Relaxed surfaces of NiScPt6 (Fm-3m)

Miller indices refer to the conventional cell with roughly a = 7.8 Å. A slab's termination, or an adsorbate's site, needn't be the most stable one. Unless it was free, the lattice is the bulk crystal's, which may come from another functional.

A (111) slab (3 Ni, 18 Pt and 3 Sc atoms, net moment 5.1 μB), relaxed in r2SCAN with the first 8 atoms held:
24
Lattice="5.5451 0 0 -2.7726 4.8022 0 0 0 26.2189" pbc="T T F"
Pt 1.386 0.8 11.978
Pt 4.159 0.8 11.978
Ni 0 3.201 11.978
Pt 2.773 3.201 11.978
Sc 0 0 14.241
Pt 2.773 0 14.241
Pt -1.386 2.401 14.241
Pt 1.386 2.401 14.241
Pt 2.773 0.007 7.454
Pt 1.393 2.397 7.454
Pt 4.153 2.397 7.454
Ni 0 0 7.576
Sc 2.773 1.601 9.638
Pt 0 1.61 9.746
Pt -1.378 3.997 9.746
Pt 1.378 3.997 9.746
Pt 0 1.608 16.498
Ni 2.773 1.601 16.506
Pt -1.38 3.998 16.498
Pt 1.38 3.998 16.498
Pt 1.416 0.818 18.724
Pt 4.129 0.818 18.724
Pt 2.773 3.167 18.724
Sc 0 3.201 18.933

A (331) slab (6 Ni, 36 Pt and 6 Sc atoms, net moment 11.3 μB), relaxed in r2SCAN with the first 20 atoms held:
48
Lattice="5.5451 0 0 2.7726 12.0853 0 0 0 25.6945" pbc="T T F"
Sc 2.773 0.636 11.048
Pt 5.545 0.636 11.048
Pt 4.159 6.679 11.048
Pt 6.931 6.679 11.048
Pt 1.386 2.862 11.948
Pt 4.159 2.862 11.948
Pt 2.773 8.905 11.948
Ni 5.545 8.905 11.948
Pt 2.773 5.089 12.847
Sc 5.545 5.089 12.847
Pt 4.159 11.131 12.847
Pt 6.931 11.131 12.847
Pt 2.773 1.272 13.747
Ni 5.545 1.272 13.747
Pt 4.159 7.315 13.747
Pt 6.931 7.315 13.747
Pt 1.386 3.498 14.646
Pt 4.159 3.498 14.646
Sc 2.773 9.541 14.646
Pt 5.545 9.541 14.646
Sc 5.556 3.872 7.488
Pt 2.79 3.927 7.697
Pt 1.413 6.062 8.395
Pt 4.162 6.079 8.371
Pt 2.773 0.003 8.515
Ni 5.55 0.026 8.627
Pt 1.371 2.193 9.123
Pt 4.192 2.18 9.113
Sc 2.778 8.329 9.106
Pt 5.55 8.271 9.299
Pt 5.539 4.414 10.14
Pt 4.154 10.428 10.085
Pt 6.937 10.428 10.091
Ni 2.779 4.452 10.196
Pt 4.156 11.826 15.494
Pt 6.95 11.84 15.477
Ni 2.773 5.784 15.578
Pt 5.544 5.809 15.556
Pt 5.547 1.945 16.532
Pt 4.152 7.958 16.455
Pt 6.94 7.959 16.455
Sc 2.773 1.954 16.649
Pt 1.426 4.241 17.21
Pt 4.111 4.244 17.21
Ni 5.551 10.112 17.208
Pt 2.775 10.044 17.29
Pt 1.423 0.085 18.117
Pt 4.129 0.086 18.108

A (110) slab (4 Ni, 24 Pt and 4 Sc atoms, net moment 8 μB), relaxed in r2SCAN with the first 16 atoms held:
32
Lattice="5.5451 0 0 0 7.842 0 0 0 24.604" pbc="T T F"
Pt 0 0 10.223
Sc 2.773 0 10.223
Pt 0 3.921 10.223
Ni 2.773 3.921 10.223
Pt 1.386 1.96 11.609
Pt 4.159 1.96 11.609
Pt 1.386 5.881 11.609
Pt 4.159 5.881 11.609
Ni 0 0 12.995
Pt 2.773 0 12.995
Sc 0 3.921 12.995
Pt 2.773 3.921 12.995
Pt 1.386 1.96 14.381
Pt 4.159 1.96 14.381
Pt 1.386 5.881 14.381
Pt 4.159 5.881 14.381
Sc 0 3.921 7.475
Pt 2.773 0 7.609
Pt 2.773 3.921 7.646
Ni 0 0 7.721
Pt 1.365 1.97 8.74
Pt 4.18 1.97 8.74
Pt 1.365 5.872 8.74
Pt 4.18 5.872 8.74
Pt 0 3.921 15.715
Pt 0 0 15.84
Ni 2.773 3.921 15.826
Sc 2.773 0 15.965
Pt 1.429 2.056 17.062
Pt 4.116 2.056 17.062
Pt 1.429 5.786 17.062
Pt 4.116 5.786 17.062

A (211) slab (7 Ni, 42 Pt and 7 Sc atoms, net moment 12.4 μB), relaxed in r2SCAN with the first 24 atoms held:
56
Lattice="5.5451 0 0 0 13.5827 0 0 0 25.3048" pbc="T T F"
Pt 1.386 4.528 10.651
Pt 4.159 4.528 10.651
Pt 1.386 11.319 10.651
Pt 4.159 11.319 10.651
Pt 0 2.264 11.452
Sc 2.773 2.264 11.452
Pt 0 9.055 11.452
Ni 2.773 9.055 11.452
Pt 1.386 0 12.252
Pt 4.159 0 12.252
Pt 1.386 6.791 12.252
Pt 4.159 6.791 12.252
Ni 0 4.528 13.053
Pt 2.773 4.528 13.053
Sc 0 11.319 13.053
Pt 2.773 11.319 13.053
Pt 1.386 2.264 13.853
Pt 4.159 2.264 13.853
Pt 1.386 9.055 13.853
Pt 4.159 9.055 13.853
Pt 0 0 14.653
Ni 2.773 0 14.653
Pt 0 6.791 14.653
Sc 2.773 6.791 14.653
Pt 1.402 6.665 7.609
Pt 4.143 6.665 7.609
Pt 1.34 13.536 7.658
Pt 4.205 13.536 7.658
Sc 2.773 11.305 8.117
Pt 0 4.485 8.236
Pt 0 11.318 8.255
Ni 2.773 4.53 8.366
Pt 1.411 2.325 8.978
Pt 4.134 2.325 8.978
Pt 1.404 9.098 8.966
Pt 4.141 9.098 8.966
Sc 0 6.807 9.824
Ni 0 0.033 9.897
Pt 2.773 0.045 9.904
Pt 2.773 6.887 9.925
Pt 1.366 4.495 15.384
Pt 4.179 4.495 15.384
Pt 1.395 11.276 15.443
Pt 4.15 11.276 15.443
Pt 2.773 2.28 16.334
Ni 0 9.121 16.306
Pt 2.773 9.107 16.392
Sc 0 2.319 16.562
Pt 1.441 0.026 16.991
Pt 4.104 0.026 16.991
Pt 1.402 6.939 17.022
Pt 4.143 6.939 17.022
Ni 2.773 4.69 17.523
Pt 0 4.719 17.699
Pt 0 11.407 17.739
Sc 2.773 11.278 17.853
